Relaxed structures from a DFT study of interstitial O in a stack of orthorhombic Hf0.5Zr0.5O2 between TiN(111) electrodes with 5.6 more O per nm²

They can include metastable forms and reference structures, such as a clean host or a free molecule. Learned potentials proposed many of the starting structures, and made any amorphous part.

A periodic cell (Hf36N60O163Ti80Zr36), relaxed in r2SCAN:
375
Lattice="15.1531 0 0 0 10.5307 0 -0.4786 1.3889 25.1728" pbc="T T T"
Ti 1.744 2.467 0.026
Ti 4.715 2.536 0.011
Ti 7.735 2.495 0.011
Ti 10.694 2.474 0.001
Ti 9.212 5.051 0.024
Ti 12.315 5.194 0.028
Ti 1.723 7.749 0.034
Ti 4.699 7.806 0.008
Ti 7.765 7.773 0
Ti 10.776 7.785 0.014
Ti 3.211 10.335 0.04
Ti 9.222 10.314 0.032
Ti 3.248 5.089 0.063
N 12.284 3.424 1.011
N 1.706 0.738 1.124
N 7.735 0.746 1.127
N 10.751 0.735 1.103
N 4.724 0.756 1.115
N 13.809 0.806 1.056
N 0.216 3.41 1.076
N 6.233 3.404 1.112
N 1.692 6 1.113
N 4.728 6.039 1.135
N 7.739 6.014 1.119
N 10.777 5.98 1.068
N 13.812 6.049 1.107
N 0.163 8.674 1.062
N 6.241 8.665 1.105
N 12.306 8.69 1.078
N 9.228 3.341 1.166
N 3.228 3.366 1.158
N 3.213 8.628 1.158
N 9.26 8.607 1.152
Ti 13.825 4.283 2.248
Ti 0.162 1.628 2.275
Ti 3.204 1.628 2.295
Ti 6.234 1.639 2.306
Ti 9.259 1.619 2.304
Ti 12.315 1.661 2.254
Ti 7.731 4.249 2.326
Ti 10.758 4.246 2.281
Ti 1.703 4.263 2.288
Ti 4.741 4.259 2.324
Ti 0.151 6.9 2.283
Ti 3.226 6.908 2.315
Ti 6.234 6.902 2.3
Ti 9.267 6.893 2.296
Ti 12.312 6.923 2.285
Ti 1.704 9.534 2.286
Ti 4.727 9.518 2.31
Ti 7.746 9.514 2.325
Ti 10.766 9.53 2.286
Ti 13.808 9.563 2.259
N 1.69 2.509 3.524
N 10.781 2.511 3.53
N 13.813 2.527 3.501
N 3.212 5.144 3.547
N 0.171 5.155 3.516
N 12.297 5.155 3.511
N 1.681 7.773 3.527
N 10.785 7.775 3.535
N 13.812 7.793 3.513
N 0.168 10.417 3.514
N 3.217 10.402 3.541
N 12.296 10.428 3.507
N 4.731 2.496 3.559
N 7.747 2.492 3.571
N 6.238 5.127 3.566
N 9.257 5.127 3.554
N 4.732 7.766 3.566
N 7.753 7.757 3.566
N 6.24 10.388 3.557
N 9.255 10.391 3.558
Ti 0.174 3.401 4.739
Ti 4.742 0.737 4.803
Ti 7.737 0.73 4.812
Ti 1.689 0.754 4.762
Ti 10.777 0.761 4.781
Ti 13.803 0.763 4.755
Ti 6.244 3.349 4.833
Ti 3.209 3.381 4.786
Ti 9.266 3.386 4.811
Ti 12.307 3.401 4.755
Ti 1.683 6.026 4.779
Ti 4.738 6.001 4.803
Ti 7.739 6 4.813
Ti 10.771 6.021 4.78
Ti 13.814 6.027 4.777
Ti 3.2 8.645 4.79
Ti 6.244 8.614 4.829
Ti 9.267 8.643 4.806
Ti 0.172 8.664 4.752
Ti 12.311 8.666 4.76
N 3.22 1.637 5.938
N 12.302 1.667 5.937
N 1.691 4.276 5.915
N 10.778 4.297 5.948
N 13.81 4.285 5.949
N 12.301 6.934 5.938
N 1.693 9.535 5.921
N 13.802 9.549 5.942
N 10.783 9.563 5.948
N 0.186 1.622 5.951
N 6.222 1.584 6.026
N 9.277 1.624 5.976
N 4.709 4.248 5.983
N 7.755 4.209 6.048
N 6.224 6.848 6.02
N 0.179 6.897 5.975
N 3.203 6.914 5.962
N 9.282 6.887 5.979
N 4.713 9.509 5.977
N 7.759 9.473 6.042
Ti 13.835 2.544 7.029
Ti 1.73 2.551 7.018
Ti 10.818 2.558 7.035
Ti 3.178 5.165 7.045
Ti 12.254 5.188 7.018
Ti 10.819 7.827 7.041
Ti 13.819 7.809 7.046
Ti 0.195 10.359 7.04
Ti 3.179 10.43 7.027
Ti 12.263 10.453 7.027
Ti 7.748 2.386 7.124
Ti 4.685 2.525 7.091
Ti 0.209 5.091 7.059
Ti 6.221 5.079 7.105
Ti 9.279 5.171 7.099
Ti 7.753 7.654 7.12
Ti 1.703 7.813 7.056
Ti 4.695 7.783 7.087
Ti 6.228 10.334 7.104
Ti 9.283 10.439 7.091
O 1.687 0.749 8.277
O 10.774 0.853 8.275
O 0.221 3.315 8.273
O 3.17 3.465 8.309
O 12.345 3.498 8.279
O 10.771 6.135 8.302
O 3.19 8.727 8.285
O 12.368 8.753 8.292
O 13.993 0.707 8.444
O 1.674 6.039 8.382
O 4.584 0.61 8.514
O 7.627 0.59 8.469
O 6.328 3.209 8.501
O 9.348 3.254 8.541
O 4.602 5.919 8.458
O 7.599 5.851 8.481
O 13.974 5.995 8.468
O 6.348 8.497 8.501
O 9.361 8.504 8.527
O 0.043 8.641 8.458
Hf 0.471 1.734 9.696
Hf 13.286 4.487 9.831
Hf 0.448 7.04 9.786
Hf 13.399 9.733 9.831
Hf 5.755 1.601 9.934
Hf 7.993 4.194 9.89
Hf 5.772 6.836 9.909
Hf 7.98 9.472 9.851
Hf 10.537 1.962 10.017
Hf 10.5 7.223 10.044
Hf 3.267 9.862 10.015
Hf 3.126 4.598 10.051
O 14.123 2.794 10.412
O 12.055 0.615 10.616
O 1.635 3.242 10.735
O 9.183 5.763 10.741
O 12 5.868 10.671
O 1.802 8.473 10.657
O 4.479 3.148 10.776
O 6.549 5.178 10.848
O 4.569 8.421 10.794
O 11.935 8.578 10.815
O 9.232 11.078 10.756
O 1.894 0.668 10.858
O 7.14 2.588 10.938
O 11.812 3.354 10.857
O 7.18 7.821 10.912
O 6.603 10.477 10.874
O 1.809 5.943 10.959
O 14.508 5.85 11.083
O 14.449 8.428 11.094
O 4.325 5.946 11.215
O 9.371 8.671 11.208
O 14.578 11.017 11.152
O 4.375 0.701 11.288
O 9.369 3.331 11.304
Zr 13.057 2.077 12.142
Zr 2.966 2.163 12.125
Zr 10.778 4.732 12.138
Zr 3.022 7.41 12.117
Zr 10.812 10.077 12.058
Zr 12.973 7.246 12.163
Zr 0.883 9.859 12.184
O 10.572 6.863 12.297
Zr 8.399 1.723 12.431
Zr 5.375 4.352 12.417
Zr 0.718 4.659 12.355
Zr 8.409 7.068 12.441
Zr 5.406 9.65 12.445
O 13.973 3.865 12.529
O 6.805 3.153 13.449
O 11.677 3.211 13.412
O 12.328 5.717 13.404
O 7.023 5.791 13.386
O 6.868 8.429 13.418
O 11.87 8.582 13.41
O 6.969 11.043 13.428
O 12.259 11.032 13.367
O 1.538 3.089 13.49
O 2.064 5.918 13.486
O 1.637 8.387 13.48
O 2.077 11.144 13.451
O 4.243 2.694 13.716
O 4.309 7.975 13.696
O 9.575 10.569 13.68
O 9.612 5.24 13.826
O 14.178 7.728 13.868
O -0.23 10.354 13.921
O 9.131 2.568 14.137
O 4.658 5.285 14.097
O 4.655 10.549 14.126
O 9.151 7.892 14.174
O 14.003 2.245 14.326
O -0.103 5.145 14.292
Hf 10.894 1.648 14.606
Hf 13.262 4.185 14.592
Hf 10.908 6.917 14.589
Hf 5.78 1.677 14.732
Hf 2.966 4.291 14.681
Hf 8.049 4.27 14.722
Hf 5.819 6.924 14.715
Hf 2.994 9.55 14.694
Hf 8.063 9.577 14.726
Hf 13.212 9.555 14.664
Hf 0.676 1.572 14.789
Hf 0.694 6.948 14.802
O 11.784 3.052 15.901
O 12.214 5.679 15.85
O 11.813 8.31 15.89
O 12.183 10.926 15.906
O 1.714 3.012 15.992
O 6.741 3.05 16.003
O 2.127 5.67 16.023
O 7.124 5.686 15.951
O 1.759 8.293 16.023
O 6.765 8.323 15.976
O 2.077 10.895 16.004
O 7.112 10.967 15.969
O 9.82 1.118 16.409
O 4.093 3.749 16.415
O 9.846 6.408 16.389
O 4.113 9.009 16.426
O 14.226 9.007 16.423
O 4.761 1.167 16.528
O 9.099 3.801 16.499
O 4.796 6.437 16.507
O 9.104 9.09 16.512
O -0.242 1.077 16.619
O 14.156 3.784 16.555
O -0.23 6.441 16.615
Zr 10.842 4.634 17.135
Zr 8.181 2.003 17.233
Zr 13.181 2.005 17.162
Zr 8.2 7.26 17.228
Zr 13.168 7.258 17.175
Zr 10.814 9.898 17.21
Zr 3.086 2.004 17.296
Zr 0.7 4.627 17.264
Zr 5.735 4.629 17.26
Zr 3.123 7.247 17.299
Zr 0.707 9.856 17.331
Zr 5.743 9.897 17.255
O 12.198 5.872 18.419
O 11.802 3.236 18.455
O 7.139 5.924 18.511
O 11.829 8.501 18.456
O 12.2 11.148 18.502
O 7.146 11.182 18.526
O 1.732 3.294 18.584
O 6.788 3.299 18.573
O 2.088 5.915 18.601
O 1.77 8.548 18.613
O 6.781 8.557 18.564
O 2.079 11.189 18.601
O 9.801 5.208 18.906
O 14.208 2.539 18.975
O 4.128 2.617 19.041
O 9.17 2.559 19
O -0.298 5.203 19.045
O 4.711 5.235 18.997
O 9.181 7.844 18.982
O 4.153 7.879 19.042
O 14.225 7.873 18.952
O 4.73 10.499 19.008
O 9.814 10.463 18.994
O -0.281 10.443 19.108
Hf 10.851 1.685 19.743
Hf 13.149 4.284 19.688
Hf 10.877 6.918 19.708
Hf 0.679 1.699 19.812
Hf 5.811 1.698 19.765
Hf 3.069 4.331 19.837
Hf 8.202 4.327 19.774
Hf 0.678 6.954 19.772
Hf 5.819 6.951 19.765
Hf 13.152 9.546 19.753
Hf 3.123 9.589 19.844
Hf 8.161 9.573 19.782
O 12.184 5.642 20.94
O 11.817 3.013 21.033
O 11.796 8.282 21.013
O 7.107 5.615 21.064
O 7.112 10.893 21.075
O 12.202 10.966 21.123
O 1.686 3.018 21.174
O 6.755 3.018 21.173
O 2.073 5.655 21.189
O 1.677 8.284 21.193
O 6.788 8.257 21.179
O 2.119 10.903 21.183
O 9.716 6.291 21.319
O 14.176 3.667 21.373
O 4.749 6.316 21.426
O -0.338 6.384 21.44
O 4.755 11.589 21.435
O 9.751 11.569 21.415
O 4.115 3.679 21.547
O 9.204 3.668 21.453
O 9.185 8.932 21.482
O 14.124 8.999 21.451
O -0.3 11.587 21.542
O 4.127 8.915 21.56
Zr 3.145 1.959 22.241
Zr 8.199 1.959 22.223
Zr 10.816 9.838 22.208
Zr 13.253 2.066 22.324
Zr 10.848 4.691 22.278
Zr 8.203 7.143 22.256
Zr 3.146 7.154 22.283
Zr 0.585 9.825 22.253
Zr 0.452 4.716 22.354
Zr 5.704 4.69 22.38
Zr 5.699 9.948 22.395
Zr 13.238 7.264 22.487
O 11.689 6.288 23.316
O 14.034 5.477 23.627
O 11.857 3.173 23.735
O 7.057 5.807 23.745
O 11.883 8.805 23.682
O -0.266 3.014 23.834
O 9.606 5.249 23.828
O -0.242 8.374 23.815
O 7.196 10.984 23.777
O 5.752 3.172 23.893
O 1.434 5.652 23.943
O 4.245 5.68 23.865
O 5.749 8.449 23.91
O 1.239 10.875 23.936
O 4.257 10.922 23.871
O 13.341 11.156 23.878
O 8.68 2.816 24.003
O 2.755 2.936 23.987
O 2.742 8.231 23.982
O 8.748 8.152 23.981
O 10.241 10.869 23.968
Ti 13.415 3.958 25.083
Ti -0.314 6.592 25.1
Ti 13.329 9.17 25.091
Ti -0.276 11.864 25.135
Ti 5.721 6.559 25.162
Ti 5.747 11.818 25.157
Ti 11.799 11.833 25.15

A periodic cell (Hf36N60O163Ti80Zr36), relaxed in r2SCAN:
375
Lattice="15.1531 0 0 0 10.5307 0 -0.4786 1.3889 25.1728" pbc="T T T"
Ti 1.694 2.475 0.033
Ti 4.65 2.548 0.015
Ti 7.671 2.51 0.013
Ti 9.137 5.058 0.024
Ti 12.254 5.221 0.007
Ti 1.663 7.752 0.044
Ti 4.635 7.822 0.01
Ti 7.706 7.783 0.004
Ti 10.708 7.804 0.019
Ti 9.161 10.325 0.034
Ti 3.159 10.352 0.047
Ti 3.195 5.104 0.069
N 12.225 3.437 0.997
N 1.649 0.75 1.132
N 4.662 0.773 1.124
N 7.67 0.759 1.129
N 10.691 0.753 1.092
N 13.754 0.822 1.05
N 0.161 3.416 1.079
N 6.167 3.416 1.116
N 1.639 6.01 1.12
N 7.672 6.029 1.127
N 10.713 5.996 1.063
N 4.667 6.056 1.144
N 13.756 6.068 1.088
N 0.114 8.686 1.079
N 6.176 8.679 1.108
N 12.245 8.703 1.082
N 3.167 3.381 1.168
N 9.166 3.354 1.16
N 3.15 8.642 1.166
N 9.196 8.623 1.155
Ti 12.252 1.674 2.245
Ti 13.762 4.293 2.237
Ti 0.102 1.647 2.276
Ti 3.145 1.645 2.312
Ti 6.168 1.649 2.314
Ti 9.195 1.635 2.296
Ti 1.638 4.278 2.292
Ti 4.675 4.275 2.333
Ti 7.671 4.262 2.326
Ti 10.701 4.257 2.264
Ti 0.093 6.915 2.281
Ti 3.17 6.924 2.329
Ti 6.169 6.915 2.31
Ti 9.197 6.908 2.297
Ti 12.25 6.936 2.28
Ti 1.639 9.548 2.293
Ti 4.663 9.537 2.321
Ti 7.685 9.528 2.322
Ti 10.709 9.541 2.28
Ti 13.75 9.572 2.263
N 1.628 2.529 3.536
N 10.714 2.519 3.515
N 13.752 2.54 3.497
N 9.191 5.14 3.546
N 0.108 5.164 3.516
N 12.232 5.161 3.496
N 1.621 7.793 3.535
N 10.722 7.786 3.528
N 13.751 7.808 3.511
N 0.109 10.434 3.522
N 12.238 10.437 3.502
N 4.665 2.513 3.573
N 7.678 2.503 3.567
N 6.17 5.143 3.574
N 3.148 5.161 3.56
N 4.667 7.784 3.578
N 7.684 7.77 3.568
N 3.151 10.425 3.558
N 6.169 10.405 3.567
N 9.192 10.404 3.551
Ti 13.744 0.779 4.748
Ti 12.233 3.408 4.736
Ti 13.743 6.04 4.748
Ti 7.673 0.739 4.815
Ti 1.615 0.778 4.785
Ti 4.666 0.759 4.828
Ti 10.717 0.766 4.77
Ti 0.113 3.411 4.756
Ti 3.144 3.408 4.805
Ti 6.178 3.372 4.832
Ti 9.193 3.393 4.794
Ti 1.615 6.042 4.784
Ti 4.666 6.025 4.829
Ti 7.672 6.005 4.822
Ti 10.709 6.024 4.768
Ti 6.178 8.639 4.83
Ti 0.108 8.68 4.771
Ti 3.141 8.672 4.803
Ti 9.195 8.65 4.793
Ti 12.244 8.679 4.755
N 12.229 1.663 5.908
N 1.612 4.302 5.949
N 10.706 4.292 5.926
N 13.732 4.271 5.942
N 12.225 6.932 5.912
N 1.619 9.573 5.948
N 10.725 9.569 5.934
N 6.166 1.593 6.041
N 9.211 1.628 5.965
N 0.116 1.659 5.956
N 3.144 1.674 5.973
N 7.701 4.227 6.036
N 4.645 4.27 5.999
N 0.105 6.926 5.951
N 3.143 6.941 5.979
N 6.164 6.859 6.045
N 9.218 6.897 5.97
N 4.641 9.534 5.997
N 7.698 9.493 6.026
N 13.744 9.549 5.964
Ti 13.725 2.493 7.037
Ti 1.659 2.568 7.045
Ti 10.745 2.555 7.011
Ti 0.085 5.182 7.036
Ti 12.193 5.195 7.009
Ti 1.644 7.835 7.04
Ti 10.741 7.836 7.033
Ti 12.214 10.461 7.032
Ti 7.697 2.429 7.108
Ti 4.642 2.553 7.106
Ti 6.175 5.061 7.124
Ti 3.094 5.19 7.056
Ti 9.235 5.179 7.084
Ti 7.704 7.704 7.109
Ti 13.72 7.748 7.053
Ti 4.645 7.82 7.11
Ti 6.173 10.324 7.121
Ti 0.108 10.443 7.051
Ti 9.235 10.424 7.075
Ti 3.102 10.46 7.061
O 10.735 0.842 8.26
O 1.557 0.858 8.323
O 12.233 3.411 8.267
O 3.143 3.491 8.301
O 13.706 5.947 8.271
O 1.542 6.13 8.302
O 10.738 6.146 8.296
O 12.266 8.721 8.325
O 3.139 8.755 8.317
O 13.873 0.754 8.437
O 9.302 8.58 8.418
O 7.566 0.617 8.504
O 6.311 3.221 8.494
O 9.34 3.249 8.501
O -0.066 3.369 8.473
O 7.572 5.868 8.495
O 6.326 8.505 8.515
O -0.035 8.633 8.48
O 4.562 0.624 8.553
O 4.561 5.895 8.557
Hf 13.453 4.371 9.702
Hf 13.477 9.672 9.76
Hf 5.913 1.562 9.898
Hf 0.539 1.855 9.854
Hf 8.127 4.217 9.904
Hf 5.895 6.827 9.909
Hf 0.648 7.133 9.872
Hf 8.098 9.473 9.869
Hf 10.649 1.945 9.996
Hf 3.387 4.592 10.046
Hf 3.397 9.877 10.048
Hf 10.755 7.174 10.083
O 14.79 5.58 10.58
O 12.121 11.076 10.625
O 1.872 3.254 10.657
O 9.337 5.745 10.729
O 12.192 5.794 10.676
O 1.939 8.515 10.729
O 4.674 3.14 10.789
O 12.046 3.249 10.838
O 4.681 8.427 10.813
O 9.346 11.06 10.757
O 1.993 0.687 10.864
O 7.298 2.582 10.896
O 6.717 5.193 10.894
O 2.099 5.974 10.861
O 7.318 7.824 10.893
O 12.138 8.515 10.888
O 6.746 10.478 10.936
O 14.588 8.53 11.083
O 9.551 8.623 11.138
O 14.627 11.095 11.095
O 14.518 3.166 11.155
O 4.512 0.702 11.287
O 9.545 3.309 11.269
O 4.537 5.971 11.324
Zr 13.084 1.925 12.144
Zr 3.114 2.18 12.105
Zr 10.945 4.706 12.125
Zr 10.926 10.001 12.072
Zr 0.895 4.746 12.2
Zr 3.148 7.408 12.162
Zr 0.981 9.874 12.188
O 10.681 6.805 12.329
Zr 13.331 7.249 12.328
Zr 8.492 1.694 12.415
Zr 5.526 4.353 12.442
Zr 8.525 7.031 12.409
Zr 5.498 9.651 12.474
O 0.149 6.668 12.577
O 12.558 5.625 13.35
O 1.691 3.128 13.409
O 6.934 3.128 13.444
O 11.866 3.205 13.403
O 7.17 5.777 13.414
O 6.964 8.406 13.411
O 12.005 8.566 13.42
O 12.322 11.007 13.437
O 2.314 5.853 13.474
O 1.744 8.426 13.498
O 7.064 11.039 13.457
O 2.151 11.173 13.455
O 4.356 2.691 13.717
O 4.406 7.968 13.745
O 9.647 10.546 13.662
O 9.776 5.186 13.844
O 14.206 2.431 13.907
O -0.197 10.363 13.891
O 9.247 2.579 14.091
O 9.258 7.89 14.14
O 4.733 10.546 14.149
O 4.822 5.222 14.155
O -0.022 4.904 14.26
O 14.067 7.736 14.332
Hf 10.942 1.629 14.623
Hf 0.745 6.837 14.649
Hf 11.001 6.915 14.561
Hf 0.76 1.629 14.697
Hf 5.867 1.667 14.745
Hf 13.31 4.184 14.717
Hf 3.063 4.278 14.665
Hf 8.158 4.266 14.727
Hf 5.913 6.904 14.726
Hf 3.053 9.559 14.714
Hf 8.134 9.557 14.731
Hf 13.276 9.583 14.77
O 12.242 5.662 15.839
O 11.873 3.002 15.91
O 11.803 8.318 15.925
O 1.77 3.01 15.955
O 6.815 3.046 16.001
O 2.173 5.664 15.985
O 7.196 5.667 15.975
O 1.743 8.285 15.981
O 6.815 8.311 15.982
O 2.122 10.925 15.991
O 7.162 10.942 15.985
O 12.195 10.935 15.962
O 9.831 1.093 16.378
O 9.881 6.393 16.364
O -0.266 1.092 16.451
O 4.819 1.166 16.54
O 4.135 3.74 16.451
O 9.174 3.759 16.494
O 4.842 6.442 16.516
O 4.123 9.014 16.459
O 9.136 9.064 16.517
O 14.193 3.726 16.579
O -0.201 6.386 16.558
O 14.183 9.092 16.611
Zr 10.873 4.636 17.148
Zr 13.214 1.95 17.242
Zr 0.758 4.628 17.23
Zr 8.253 7.236 17.242
Zr 13.24 7.264 17.151
Zr 10.833 9.871 17.233
Zr 3.13 1.997 17.286
Zr 8.215 1.98 17.251
Zr 5.779 4.633 17.262
Zr 3.126 7.247 17.256
Zr 0.763 9.879 17.296
Zr 5.782 9.886 17.265
O 12.238 5.874 18.402
O 11.828 3.234 18.469
O 7.166 5.921 18.532
O 11.853 8.495 18.481
O 12.204 11.133 18.544
O 7.162 11.172 18.537
O 1.758 3.275 18.567
O 6.817 3.292 18.58
O 2.12 5.896 18.571
O 1.779 8.536 18.584
O 6.804 8.546 18.58
O 2.1 11.177 18.586
O 9.818 5.212 18.881
O 14.235 2.514 19.001
O 9.197 2.559 19.006
O -0.259 5.179 19.022
O 4.747 5.213 19.013
O 9.219 7.842 18.985
O 14.237 7.829 18.982
O 4.157 7.857 19.041
O 4.751 10.483 19.017
O 9.809 10.467 18.988
O 4.143 2.596 19.058
O -0.263 10.455 19.071
Hf 13.187 4.285 19.684
Hf 10.923 6.915 19.704
Hf 0.72 1.684 19.825
Hf 5.827 1.687 19.772
Hf 10.862 1.677 19.772
Hf 3.093 4.316 19.827
Hf 8.225 4.328 19.781
Hf 0.709 6.933 19.759
Hf 5.826 6.944 19.771
Hf 13.191 9.531 19.75
Hf 3.138 9.564 19.83
Hf 8.182 9.556 19.798
O 12.199 5.623 20.926
O 11.84 3.002 21.045
O 11.825 8.263 21.036
O 7.124 5.597 21.082
O 7.131 10.876 21.084
O 12.214 10.946 21.137
O 1.701 3.01 21.175
O 6.765 3.006 21.187
O 2.094 5.648 21.179
O 6.805 8.24 21.202
O 1.691 8.274 21.175
O 2.137 10.898 21.178
O 9.73 6.265 21.288
O 14.195 3.66 21.372
O 4.764 6.311 21.437
O -0.32 6.369 21.428
O 9.76 11.546 21.417
O 4.78 11.582 21.448
O 9.224 3.643 21.453
O 9.217 8.904 21.488
O 14.152 8.99 21.451
O -0.289 11.569 21.545
O 4.12 3.67 21.55
O 4.132 8.904 21.555
Zr 8.207 1.943 22.226
Zr 10.834 9.825 22.221
Zr 3.166 1.95 22.256
Zr 13.269 2.061 22.333
Zr 0.472 4.705 22.346
Zr 10.859 4.683 22.273
Zr 3.155 7.147 22.291
Zr 8.232 7.109 22.263
Zr 0.609 9.811 22.255
Zr 5.703 4.681 22.383
Zr 5.704 9.933 22.393
Zr 13.266 7.247 22.484
O 11.709 6.261 23.3
O 14.037 5.461 23.605
O 11.816 3.175 23.734
O 11.822 8.755 23.732
O -0.319 2.994 23.838
O 9.578 5.3 23.802
O 7.017 5.797 23.772
O -0.297 8.366 23.825
O 7.149 10.989 23.787
O 5.686 3.175 23.903
O 1.404 5.655 23.947
O 4.196 5.7 23.866
O 5.685 8.455 23.921
O 1.188 10.872 23.948
O 4.195 10.946 23.867
O 13.286 11.137 23.881
O 8.622 2.841 24.002
O 2.7 2.947 23.982
O 2.685 8.246 23.971
O 8.68 8.166 23.986
O 10.192 10.873 23.961
Ti 13.361 3.98 25.072
Ti -0.361 6.58 25.105
Ti 13.279 9.219 25.104
Ti 11.745 11.846 25.146
Ti -0.329 11.86 25.145
Ti 10.149 3.887 25.161
Ti 5.661 6.578 25.167
Ti 5.683 11.836 25.158
